Relaxed structures: amorphous Al50Si28P12B10 oxide

A learned potential made each cell by melting and quenching, and DFT then relaxed it at 0 K.

A cell of the glass, with its volume free (Al18B4O63P4Si10), relaxed in r2SCAN+rVV10:
99
Lattice="10.9481 0 0 0 10.9481 0 0 0 10.9481" pbc="T T T"
Al 0.361 10.57 0.101
O 5.041 0.28 0.194
O 5.255 3.744 0.275
O 4.129 8.682 0.336
Si 8.158 1.074 0.372
O 2.003 7.419 0.401
O 9.794 0.911 0.537
O 10.309 6.262 0.565
Al 3.542 3.423 0.742
Al 6.885 3.736 0.932
O 10.731 9.236 1.023
Al 0.236 7.616 1.137
O 2.509 4.655 1.216
O 7.501 5.226 1.335
Al 4.763 9.946 1.383
O 1.131 0.886 1.483
Al 2.51 6.252 1.717
O 3.327 2.032 1.804
O 7.546 0.948 1.885
Al 10.461 1.557 2.044
O 3.205 10.485 1.988
O 9.76 3.172 2.221
P 2.508 0.846 2.265
O 4.016 6.721 2.442
O 6.019 9.675 2.489
O 1.026 6.8 2.596
O 6.524 3.006 2.675
Al 7.816 6.163 2.683
B 7.226 1.808 2.89
O 7.905 7.847 2.877
B 10.008 4.177 3.04
O 9.416 5.425 3.297
O 10.064 0.671 3.414
Si 7.065 9.034 3.544
O 2.168 0.892 3.724
O 6.317 5.762 3.717
Si 4.656 6.014 3.71
O 0.236 4.173 3.837
Al 0.14 6.136 3.95
O 4.291 4.465 4.003
O 7.628 1.587 4.148
Al 5.984 3.973 4.143
O 8.121 10.018 4.281
Si 8.861 0.491 4.439
O 6.12 8.493 4.793
O 3.675 9.638 4.815
O 0.804 9.628 4.878
O 4.037 6.959 4.99
O 10.541 7.435 4.962
Al 2.258 10.617 4.988
O 1.547 5.504 5.215
O 1.916 2.796 5.417
Si 0.884 3.993 5.369
Si 4.644 8.535 5.395
O 6.557 3.761 5.723
P 0.345 8.493 5.777
O 9.379 0.943 5.873
Al 2.648 6.498 6.139
O 2.242 0.631 6.414
O 1.609 7.875 6.409
B 2.037 1.953 6.528
O 10.694 3.992 6.464
O 10.359 9.014 6.852
O 4.577 8.444 7.001
Si 6.988 4.33 7.169
O 7.464 5.874 7.196
Al 8.615 1.533 7.263
O 8.298 3.294 7.548
O 3.527 6.103 7.549
O 1.927 2.552 7.737
O 7.649 0.265 7.815
Al 10.036 3.672 8.032
Si 4.28 7.37 8.21
O 5.846 4.13 8.287
O 10.063 1.802 8.359
Al 9.867 8.856 8.507
Al 7.272 6.896 8.623
O 8.012 8.72 8.621
B 10.72 0.82 9.046
O 5.611 7.127 9.025
O 5.66 10.059 9.032
Si 7.306 10.181 8.953
O 3.491 0.326 9.114
O 5.608 1.609 9.144
Al 2.389 1.714 9.154
O 10.5 7.451 9.222
O 3.092 8.045 9.159
O 10.328 10.445 9.232
O 10.382 4.743 9.286
Al 5.079 3.248 9.51
P 4.915 0.349 9.626
O 0.877 1.094 9.824
O 8.257 6.207 9.813
O 3.345 2.912 9.985
Si 9.851 6.126 9.968
O 7.735 10.75 10.413
O 1.912 9.741 10.522
P 2.798 8.537 10.574
O 7.722 2.553 10.876

A cell of the glass, with its volume free (Al18B3O64P5Si10), relaxed in r2SCAN+rVV10:
100
Lattice="11.2678 0 0 0 11.2678 0 0 0 11.2678" pbc="T T T"
Al 2.81 2.89 0.261
O 6.756 3.4 0.318
O 1.398 1.937 0.589
O 1.867 4.275 0.813
Al 0.253 3.317 0.902
O 8.196 7.747 0.935
O 4.31 2.181 0.984
Al 1.887 5.965 1.22
B 10.729 9.785 1.162
Al 2.288 9.955 1.171
O 5.346 10.974 1.226
O 0.614 10.591 1.329
O 0.24 6.424 1.645
O 10.483 2.052 1.816
O 7.038 5.765 1.803
O 2.858 0.202 1.874
Si 4.382 0.787 1.936
Al 1.109 0.929 1.995
Al 6.835 4.041 1.958
B 10.528 5.758 2.223
P 7.961 6.921 2.158
O 2.619 8.739 2.275
O 10.192 9.334 2.325
O 10.725 4.352 2.44
O 3.074 6.187 2.445
O 9.3 6.257 2.627
Si 9.845 2.988 2.982
O 8.273 3.48 2.98
Si 2.913 7.545 3.267
O 7.376 7.729 3.305
O 4.829 1.125 3.398
O 5.853 3.78 3.379
O 1.203 1.498 3.596
Si 10.114 9.485 3.923
O 1.621 7.368 4.285
O 4.161 7.837 4.275
O 8.684 10.11 4.279
Al 5.105 2.456 4.428
O 10.027 2.392 4.451
Al 7.288 3.708 4.603
O 10.289 8.053 4.609
Al 7.465 8.963 4.588
O 11.199 10.564 4.574
Al 11.255 1.17 4.731
O 6.108 9.95 5.008
O 3.524 2.901 5.091
O 2.261 5.008 5.239
O 7.795 5.153 5.441
O 6.468 2.511 5.489
Si 1.712 6.512 5.624
Si 4.361 7.546 5.854
O 8.033 7.778 5.94
B 5.147 10.012 5.903
P 2.769 3.775 6.048
O 5.581 6.49 5.964
Si 7.168 6.392 6.219
O 4.363 11.168 6.192
Al 9.985 7.804 6.307
Al 0.333 10.332 6.348
O 0.275 6.489 6.407
O 0.158 0.834 6.469
O 2.964 7.047 6.518
O 1.464 3.221 6.596
O 4.772 8.897 6.633
O 2.083 10.156 6.629
O 10.631 9.177 7.094
O 3.682 4.181 7.206
P 3.172 11.055 7.2
O 2.648 1.155 7.561
Al 1.006 1.861 7.603
O 7.237 6.321 7.88
Al 11.247 5.832 8.036
O 9.664 6.749 8.018
O 10.662 4.279 8.218
O 3.75 10.493 8.488
Al 4.33 4.165 8.819
O 1.429 6.309 8.873
P 8.348 6.667 8.902
O 0.15 2.007 9.068
O 3.265 8.039 9.084
O 5.96 3.68 9.256
O 8.785 2.822 9.415
Si 10.357 3.2 9.395
O 3.81 5.706 9.446
O 8.207 8.02 9.53
P 2.692 6.71 9.627
Si 3.732 9.468 9.741
O 8.308 5.529 9.901
O 3.695 3.043 10.034
Al 7.565 3.877 9.978
O 5.808 0.885 10.234
O 5.229 9.502 10.31
Al 5.38 2.489 10.67
O 10.671 3.905 10.824
O 2.639 9.899 10.787
Al 8.585 8.968 11.01
Si 6.043 10.766 11.014
O 2.35 6.912 11.084
O 7.555 10.315 11.136
O 10.244 9.453 11.234

A cell of the glass, with its volume free (Al18B4O63P4Si10), relaxed in r2SCAN+rVV10:
99
Lattice="10.848 0 0 0 10.848 0 0 0 10.848" pbc="T T T"
O 7.499 7.186 0.063
O 3.721 10.686 0.107
O 2.479 7.698 0.308
O 6.224 0.66 0.43
O 0.204 3.841 0.444
Al 10.84 2.068 0.542
O 5.462 5.884 0.511
Al 3.619 9.077 0.732
O 9.228 1.494 0.836
O 3.044 3.986 1.018
Al 6.098 7.852 1.009
P 4.155 3.017 1.136
O 9.493 8.9 1.158
Al 1.49 4.706 1.415
B 5.839 5.093 1.571
O 6.836 9.283 1.647
O 5.431 3.754 1.659
O 2.235 9.386 1.942
Si 6.506 10.829 1.9
O 0.896 1.559 2.047
Al 1.705 7.685 1.959
B 8.746 1.608 2.116
O 3.781 1.941 2.123
O 4.633 8.1 2.227
O 6.614 5.668 2.512
Al 1.486 0.002 2.603
O 7.7 0.81 2.575
O 2.151 6.117 2.552
O 0.095 7.66 2.642
P 9.966 8.849 2.631
O 5.147 0.112 2.836
O 9.305 2.468 3.014
O 0.832 4.142 3.017
O 10.723 10.12 3.006
B 4.182 1.08 3.232
Al 0.132 2.576 3.354
O 8.853 8.571 3.648
O 2.871 0.41 3.717
P 4.782 8.066 3.801
Al 1.744 5.227 4.085
Al 6.239 5.586 4.216
O 4.787 6.614 4.226
O 6.097 8.712 4.247
O 4.629 1.916 4.358
O 3.583 8.729 4.429
O 3.054 4.253 4.63
O 0.582 2.022 4.925
O 5.739 4.141 4.876
Al 7.655 8.185 4.864
Si 4.315 3.468 5.135
Al 3.01 10.212 5.141
O 7.392 6.443 5.221
O 0.86 5.944 5.411
O 1.535 9.939 5.919
Al 5.225 1.421 6.001
O 6.874 1.167 6.181
Si 10.761 2.424 6.316
O 10.237 3.967 6.259
O 4.223 10.842 6.314
O 9.836 9.362 6.48
O 9.43 1.557 6.612
O 4.371 2.809 6.61
Si 10.785 5.429 6.612
O 7.582 8.37 6.694
Al 7.615 6.444 7.027
O 9.514 6.502 7.017
Si 0.52 9.538 7.075
Si 8.013 1.266 7.273
O 7.7 4.731 7.543
O 0.955 2.276 7.555
Si 8.634 9.297 7.57
O 0.893 8.21 7.893
O 4.127 8.959 7.994
Si 4.013 10.536 7.955
O 8.044 10.691 8.062
O 0.559 5.52 8.15
O 0.216 10.695 8.179
O 2.666 0.42 8.371
O 7.689 2.404 8.427
Al 10.501 7.161 8.444
O 6.225 6.743 8.464
Si 1.198 1.054 8.604
P 8.093 3.859 8.732
O 5.161 0.491 8.806
Al 4.686 7.658 8.947
O 9.106 8.449 8.9
O 9.555 3.915 9.104
O 3.421 6.504 9.286
Al 0.06 4.916 9.846
O 7.252 4.334 9.929
Al 6.618 5.938 10.006
O 0.941 1.468 10.101
O 10.086 6.559 10.096
B 2.545 6.584 10.281
Si 4.894 0.776 10.398
O 4.441 2.381 10.604
O 1.593 5.648 10.634
Al 9.051 7.892 10.642
O 4.995 8.376 10.563

A cell of the glass, with its volume free (Al18B4O63P4Si10), relaxed in r2SCAN+rVV10:
99
Lattice="10.7339 0 0 0 10.7339 0 0 0 10.7339" pbc="T T T"
O 10.652 10.348 0.164
O 8.837 8.289 0.265
O 4.657 10.38 0.256
B 0.502 5.506 0.498
O 2.43 0.816 0.685
Al 10.686 8.404 0.729
Al 4.049 1.355 0.956
O 6.553 1.423 1.022
O 7.948 4.715 0.971
Si 1.13 0.081 1.147
O 0.505 4.268 1.099
O 0.375 6.651 1.277
O 1.323 9.329 1.808
Al 4.917 9.535 1.839
Al 8.03 8.367 1.927
O 5.59 4.652 2.004
O 4.052 2.869 2.141
B 4.271 4.279 2.077
O 7.109 6.911 2.141
O 6.648 9.511 2.103
O 0.469 1.115 2.18
O 3.308 5.209 2.18
Si 7.034 5.332 2.172
O 8.625 0.371 2.328
O 3.749 8.411 2.45
O 9.41 2.877 2.499
O 4.667 0.446 2.575
Si 10.727 3.863 2.573
O 9.683 8.241 2.557
Al 6.92 0.529 2.687
Si 9.753 1.322 2.839
Al 3.292 6.72 3.032
Al 10.731 6.921 3.141
O 10.07 5.212 3.23
Al 2.2 9.1 3.415
O 1.682 7.358 3.512
Al 4.566 1.906 3.625
O 6.363 2.135 3.608
O 1.082 3.285 3.585
O 7.513 4.885 3.721
O 1.833 10.694 4.176
O 10.187 1.259 4.408
Al 1.401 1.748 4.378
O 7.233 10.642 4.431
O 4.264 6.604 4.478
Al 7.144 3.351 4.572
O 3.219 1.856 4.721
Al 9.043 5.24 4.75
O 10.194 6.715 4.943
O 5.842 8.665 4.931
O 3.254 9.01 5.033
Si 4.42 7.917 5.349
O 8.784 3.492 5.36
P 6.25 10.09 5.424
Al 3.186 0.081 5.454
O 5 0.235 5.483
O 5.818 3.609 5.699
Al 9.771 2.077 5.905
O 0.812 2.212 6.246
O 9.362 8.815 6.248
O 8.415 6.066 6.333
Si 9.638 7.266 6.368
O 6.881 9.948 6.797
O 4.115 5.078 6.88
O 4.503 7.724 6.945
O 2.501 0.376 7.024
O 8.967 1.062 6.99
P 5.327 4.196 7.002
Al 8.604 10.137 7.041
Si 1.544 1.515 7.582
O 6.418 4.912 7.748
O 10.337 6.777 7.732
O 4.874 2.957 7.9
Al 7.902 5.791 8.048
O 2.108 6.698 8.068
B 4.627 8.238 8.231
Al 3.642 6.04 8.347
O 2.446 2.695 8.361
O 4.743 9.603 8.418
O 0.446 1.1 8.649
O 7.778 7.431 8.553
O 8.917 9.797 8.797
Si 0.766 6.855 8.9
P 3.746 3.135 9.032
O 4.572 7.294 9.187
O 6.345 0.905 9.339
O 3.673 4.591 9.425
O 8.519 4.901 9.397
Al 9.902 0.393 9.521
Si 8.101 8.58 9.582
Si 5.561 10.204 9.659
O 0.572 8.146 9.81
O 0.617 5.544 9.882
O 7.005 3.213 10.077
O 6.705 9.186 10.099
O 4.195 2.276 10.165
O 8.639 1.39 10.254
P 7.173 1.72 10.399
B 7.876 4.316 10.399

A cell of the glass, with its volume free (Al18B3O64P5Si10), relaxed in r2SCAN+rVV10:
100
Lattice="10.8513 0 0 0 10.8513 0 0 0 10.8513" pbc="T T T"
Al 8.125 8.592 0.1
O 8.291 10.633 0.195
Al 8.082 3.092 0.329
O 7.799 6.573 0.269
O 3.45 3.92 0.41
Al 3.621 5.667 0.621
O 1.336 2.576 0.678
O 3.575 1.434 0.784
O 5.243 6.197 0.774
O 2.783 9.589 0.819
P 2.838 2.71 1.071
O 1.248 7.715 1.341
Al 10.54 3.54 1.452
O 8.883 4.444 1.499
O 7.624 1.987 1.709
Si 8.449 5.971 1.689
O 7.393 8.873 1.732
O 0.804 4.937 1.796
P 1.845 9.078 1.878
Al 7.886 10.717 1.889
O 9.773 6.847 1.992
Si 0.483 6.504 2.15
O 0.691 10.043 2.127
O 3.064 5.97 2.375
O 2.902 2.984 2.609
O 10.204 2.571 2.788
O 7.354 6.361 2.791
O 5.489 2.682 2.895
O 6.562 0.351 3.002
P 6.77 1.88 3.024
Si 6.786 7.898 3.009
O 9.285 10.645 2.972
O 5.214 7.848 3.189
O 2.569 8.722 3.166
B 10.782 10.482 3.326
Al 2.117 4.622 3.391
Al 3.62 7.32 3.504
O 0.827 6.484 3.749
O 0.527 0.69 4.012
Al 4.148 2.871 4.019
Si 0.091 2.298 4.193
O 7.555 8.537 4.242
O 10.527 9.198 4.246
O 7.495 2.318 4.276
O 1.192 3.481 4.356
Al 8.808 9.654 4.424
O 3.611 4.481 4.509
Al 0.069 7.616 4.852
O 3.222 6.919 5.203
O 4.502 1.943 5.436
O 9.987 2.378 5.488
Al 8.454 1.687 5.62
O 9.544 7.034 5.7
O 8.471 10.771 5.669
Al 3.79 5.334 6.073
O 1.236 7.968 6.094
B 2.435 7.142 6.398
O 7.516 6.14 6.734
P 8.569 7.199 6.878
O 8.061 8.617 6.936
O 1.779 10.539 6.934
Si 4.321 2.422 6.983
O 4.662 4.037 6.961
O 2.249 5.807 7.017
O 4.892 6.387 7.033
O 7.584 1.508 7.134
Al 7.77 10.362 7.285
O 2.814 2.069 7.424
Si 1.586 9.023 7.368
O 2.916 8.028 7.519
Al 6.21 5.26 7.58
O 6.095 10.165 7.97
Si 1.99 0.845 8.106
O 7.155 3.881 8.103
O 5.313 1.932 8.196
O 9.354 6.958 8.196
Si 6.883 2.342 8.324
O 0.382 8.892 8.398
Al 4.325 7.031 8.592
O 8.686 10.677 8.748
O 0.606 1.301 8.771
Al 1.79 5.516 8.812
O 1.293 3.955 9.126
O 2.877 0.095 9.206
O 5.944 6.108 9.155
Si 10.451 7.703 9.21
O 4.553 8.607 9.27
P 5.753 9.528 9.311
O 0.637 6.563 9.538
O 3.246 6.109 9.723
O 6.935 8.673 9.729
B 8.26 0.438 9.828
O 7.616 1.767 9.771
Al 0.473 2.661 9.793
O 5.384 10.553 10.41
O 9.733 8.332 10.469
O 9.839 2.902 10.747
Si 6.406 5.712 10.652
Al 3.649 10.794 10.701
O 6.79 4.171 10.8

A cell of the glass, with its volume free (Al18B4O63P4Si10), relaxed in r2SCAN+rVV10:
99
Lattice="10.8745 0 0 0 10.8745 0 0 0 10.8745" pbc="T T T"
Al 9.768 9.534 0.037
O 10.521 3.252 0.128
P 7.34 0.284 0.284
O 10.857 10.864 0.387
O 1.787 1.801 0.558
B 6.223 5.735 0.59
O 8.292 1.364 0.816
Al 1.454 3.609 0.756
O 7.24 6.501 0.947
Al 8.921 6.82 0.903
Si 4.802 3.5 1.143
P 0.973 0.737 1.277
Al 9.611 2.38 1.358
O 5.517 4.955 1.424
O 6.551 10.585 1.418
O 3.24 3.662 1.538
O 9.4 8.446 1.473
O 5.678 2.398 1.86
O 9.696 5.631 1.888
O 1.874 10.524 1.866
O 0.048 1.505 2.274
O 1.12 4.404 2.342
O 8.587 3.327 2.381
O 4.381 10.146 2.829
Al 7.035 2.654 2.867
Si 0.05 5.439 3.007
Al 6.058 10.343 3.099
Al 2.879 4.394 3.199
O 2.992 6.13 3.205
Al 8.864 8.507 3.237
Si 2.849 10.22 3.212
Al 8.566 4.969 3.355
O 0.575 6.926 3.355
O 7.114 8.94 3.444
O 6.923 1.106 3.735
O 8.318 6.806 3.743
O 2.367 8.78 3.751
O 4.441 3.902 3.911
O 7.009 4.187 3.858
Si 2.092 7.197 3.998
O 2.503 0.615 4.11
O 10.092 4.742 4.186
O 9.747 9.582 4.272
O 5.565 6.323 4.4
Al 6.837 7.477 4.513
O 1.995 3.428 4.589
Si 5.611 4.748 4.564
Al 1.454 1.695 4.872
O 10.773 1.071 5.205
O 5.751 10.455 5.215
Si 6.843 0.771 5.352
Si 9.8 10.691 5.44
O 2.098 6.855 5.553
O 8.307 0.367 5.817
B 2.599 3.549 5.862
O 5.944 4.341 6.124
O 6.768 8.036 6.127
O 6.303 1.982 6.244
O 3.231 4.576 6.361
Al 5.551 9.174 6.437
O 2.361 2.238 6.46
B 6.056 3.193 6.798
Al 3.173 6.341 6.824
O 3.985 8.21 6.756
O 2.95 10.619 6.813
O 10.244 10.055 6.906
Si 2.93 9.193 7.593
Si 2.626 1.093 7.687
O 9.894 6.979 7.718
O 1.515 8.536 7.684
Al 10.707 8.551 7.804
O 4.861 6.016 7.976
O 5.663 10.016 7.964
O 5.86 3.23 8.177
O 2.087 6.102 8.276
Al 10.498 0.288 8.445
O 0.765 3.919 8.436
O 7.56 6.565 8.388
O 1.265 0.825 8.451
O 3.879 1.4 8.589
O 9.6 1.729 8.737
P 9.04 6.251 8.747
O 9.153 4.744 8.828
Si 6.017 6.784 8.843
O 3.177 3.995 8.933
B 5.027 9.27 8.89
Al 4.832 4.47 9.033
P 1.882 4.794 9.013
O 3.661 9.321 9.073
Al 10.178 3.278 9.22
Al 5.324 1.873 9.299
O 10.342 9.485 9.255
O 5.721 8.204 9.48
O 6.429 0.86 10.088
O 5.837 5.658 10.089
O 9.387 6.891 10.104
O 4.989 3.228 10.42
O 1.61 4.996 10.511
O 8.165 10.064 10.505
